Relaxed structures: F-43m ZnSe(110) on R-3m RbHoO2(10-11)

2 cells of ZnSe(110) on 2 of RbHoO2(10-11), with [1-12] along [01-1-1]; the film is strained by +4.6% and −4.2% in the plane and +0.6% along its normal. The learned potential PET-MAD placed the film on the substrate, for up to three pairs of terminations. DFT then relaxed up to 6 Å on each side of the interface, with the rest of the substrate held and the rest of the film rigid, and the same atoms of each slab alone.

The interface (14 Ho, 28 O, 14 Rb, 20 Se and 20 Zn atoms), relaxed in r2SCAN+rVV10:
96
Lattice="-1.7228 6.5507 0 -6.891 0 0 0 0 56" pbc="T T F"
Rb -6.893 4.534 7.173
O -1.662 5.797 8.838
O -5.226 5.764 8.865
Ho -1.726 0.214 9.733
Ho -5.164 0.317 9.812
O -6.916 1.624 10.516
O -3.419 1.607 10.529
Rb -5.163 3.8 10.902
Rb -1.731 3.787 10.851
O -3.441 6.037 11.806
O -6.892 6.062 11.838
Ho -6.9 0.82 12.649
Ho -3.437 0.818 12.654
O -5.169 2.07 13.466
O -1.723 2.071 13.474
Rb -6.891 4.285 14.132
Rb -3.446 4.285 14.132
O -5.168 6.512 14.796
O -1.723 6.512 14.796
Ho -5.168 1.237 15.606
Ho -1.723 1.237 15.606
O -6.891 2.512 16.417
O -3.446 2.512 16.417
Rb -5.168 4.739 17.081
Rb -1.723 4.739 17.081
O -5.168 0.414 17.745
O -1.723 0.414 17.745
Ho -6.891 1.69 18.556
Ho -3.446 1.69 18.556
O -5.168 2.965 19.366
O -1.723 2.965 19.366
Rb -6.891 5.191 20.03
Rb -3.446 5.191 20.03
O -6.891 0.867 20.695
O -3.446 0.867 20.695
Ho -5.168 2.143 21.505
Ho -1.723 2.143 21.505
O -6.891 3.418 22.316
O -3.446 3.418 22.316
Rb -5.168 5.645 22.98
Rb -1.723 5.645 22.98
O -5.188 1.343 23.614
O -1.704 1.317 23.642
Ho -6.899 2.577 24.417
Ho -3.439 2.571 24.443
O -5.143 3.875 25.241
O -1.751 3.838 25.272
Rb -6.908 6.167 25.807
Rb -3.422 6.16 26.524
O -6.857 1.786 26.631
O -3.478 1.8 26.559
Ho -1.673 3.102 27.316
Ho -5.218 3.155 27.268
O -6.918 4.412 27.725
O -3.422 3.971 28.463
Rb -6.596 6.521 29.171
Zn -3.615 4.309 30.295
Se -1.748 0.309 30.399
Se -6.017 3.426 30.581
Zn -6.734 1.333 31.359
Zn -2.803 1.067 32.481
Se -2.591 3.526 32.454
Zn -7.121 4.236 32.571
Se -5.121 0.142 32.671
Se -1.721 0.218 34.544
Zn -3.648 4.298 34.531
Zn -6.285 1.035 34.645
Se -5.993 3.467 34.604
Se -5.14 0.199 36.591
Zn -2.807 1.026 36.591
Se -2.555 3.475 36.591
Zn -7.114 4.302 36.591
Se -1.694 0.199 38.598
Zn -6.252 1.026 38.598
Se -6.001 3.475 38.598
Zn -3.668 4.302 38.598
Se -5.14 0.199 40.605
Zn -2.807 1.026 40.605
Se -2.555 3.475 40.605
Zn -7.114 4.302 40.605
Se -1.694 0.199 42.612
Zn -6.252 1.026 42.612
Se -6.001 3.475 42.612
Zn -3.668 4.302 42.612
Se -5.154 0.212 44.64
Zn -2.812 1.034 44.602
Se -2.569 3.487 44.64
Zn -7.119 4.309 44.602
Se -1.693 0.203 46.618
Se -6 3.478 46.618
Zn -6.24 1.024 46.705
Zn -3.656 4.3 46.705
Zn -3.14 1.279 48.201
Zn -7.447 4.554 48.201
Se -5.25 0.287 48.799
Se -2.666 3.562 48.799

The slab of R-3m RbHoO2(10-11) alone (14 Ho, 28 O and 14 Rb atoms), relaxed in r2SCAN+rVV10:
56
Lattice="-1.7228 6.5507 0 -6.891 0 0 0 0 35.84" pbc="T T F"
Rb -6.893 4.534 6.543
O -5.226 5.764 8.235
O -1.662 5.797 8.208
Ho -1.726 0.214 9.103
Ho -5.164 0.317 9.182
O -6.916 1.624 9.886
O -3.419 1.607 9.899
Rb -1.731 3.787 10.22
Rb -5.163 3.8 10.272
O -3.441 6.037 11.175
O -6.892 6.062 11.208
Ho -6.9 0.82 12.019
Ho -3.437 0.818 12.024
O -5.169 2.07 12.836
O -1.723 2.071 12.844
Rb -6.891 4.285 13.502
Rb -3.446 4.285 13.502
O -5.168 6.512 14.166
O -1.723 6.512 14.166
Ho -5.168 1.237 14.976
Ho -1.723 1.237 14.976
O -6.891 2.512 15.787
O -3.446 2.512 15.787
Rb -5.168 4.739 16.451
Rb -1.723 4.739 16.451
O -5.168 0.414 17.115
O -1.723 0.414 17.115
Ho -6.891 1.69 17.926
Ho -3.446 1.69 17.926
O -5.168 2.965 18.736
O -1.723 2.965 18.736
Rb -6.891 5.191 19.4
Rb -3.446 5.191 19.4
O -6.891 0.867 20.065
O -3.446 0.867 20.065
Ho -5.168 2.143 20.875
Ho -1.723 2.143 20.875
O -6.891 3.418 21.685
O -3.446 3.418 21.685
Rb -5.168 5.645 22.35
Rb -1.723 5.645 22.35
O -5.169 1.32 23.008
O -1.724 1.319 22.999
Ho -6.901 2.565 23.798
Ho -3.438 2.561 23.8
O -5.164 3.855 24.607
O -1.73 3.882 24.637
Rb -6.905 6.144 25.482
Rb -3.43 6.161 25.518
O -6.923 1.784 25.917
O -3.417 1.756 25.942
Ho -5.174 3.064 26.607
Ho -1.72 3.186 26.683
O -6.825 4.193 27.507
O -3.514 4.158 27.54
Rb -5.159 5.698 28.918

The strained slab of F-43m ZnSe(110) alone (20 Se and 20 Zn atoms), relaxed in r2SCAN+rVV10:
40
Lattice="-1.7228 6.5507 0 -6.891 0 0 0 0 32" pbc="T T F"
Se -1.827 0.303 6.803
Se -6.133 3.579 6.803
Zn -6.607 1.296 7.401
Zn -4.023 4.571 7.401
Zn -2.816 1.041 8.896
Zn -7.123 4.316 8.896
Se -5.16 0.219 8.984
Se -2.576 3.495 8.984
Se -1.73 0.229 10.962
Zn -6.28 1.05 10.998
Se -6.037 3.504 10.962
Zn -3.696 4.326 10.998
Se -5.161 0.216 12.989
Zn -2.828 1.043 12.989
Se -2.577 3.491 12.989
Zn -7.135 4.318 12.989
Se -1.716 0.216 14.996
Zn -6.274 1.043 14.996
Se -6.022 3.491 14.996
Zn -3.689 4.318 14.996
Se -5.161 0.216 17.003
Zn -2.828 1.043 17.003
Se -2.577 3.491 17.003
Zn -7.135 4.318 17.003
Se -1.716 0.216 19.011
Zn -6.274 1.043 19.011
Se -6.022 3.491 19.011
Zn -3.689 4.318 19.011
Se -5.175 0.228 21.038
Zn -2.834 1.05 21
Se -2.591 3.504 21.038
Zn -7.141 4.325 21
Se -1.714 0.219 23.016
Se -6.021 3.495 23.016
Zn -6.261 1.041 23.104
Zn -3.677 4.316 23.104
Zn -3.161 1.295 24.599
Zn -7.468 4.571 24.599
Se -5.271 0.303 25.197
Se -2.687 3.578 25.197
